Relaxed crystal structures

FeBeSi (P4/nmm), relaxed in r2SCAN:
{"group": "P4/nmm", "origin": 2, "cell": {"a": 2.84, "c": 7.365}, "sites": [["Fe", "2c", 0.25, 0.25, 0.2548], ["Si", "2c", 0.25, 0.25, 0.6025], ["Be", "2c", 0.25, 0.25, 0.9299]]}

FeGaAl (Fdd2), relaxed in r2SCAN:
{"group": "Fdd2", "cell": {"a": 8.592, "b": 4.649, "c": 7.924}, "sites": [["Fe", "8a", 0, 0, 0], ["Ga", "8a", 0, 0, 0.3275], ["Al", "8a", 0, 0, 0.6736]]}

FeAsP (P2/m), relaxed in r2SCAN:
{"group": "P2/m", "cell": {"a": 5.091, "b": 2.802, "c": 5.808, "beta": 91.38}, "sites": [["Fe", "1a", 0, 0, 0], ["Fe", "1h", 0.5, 0.5, 0.5], ["P", "2m", 0.1726, 0, 0.3699], ["As", "2n", 0.6786, 0.5, 0.1386]]}
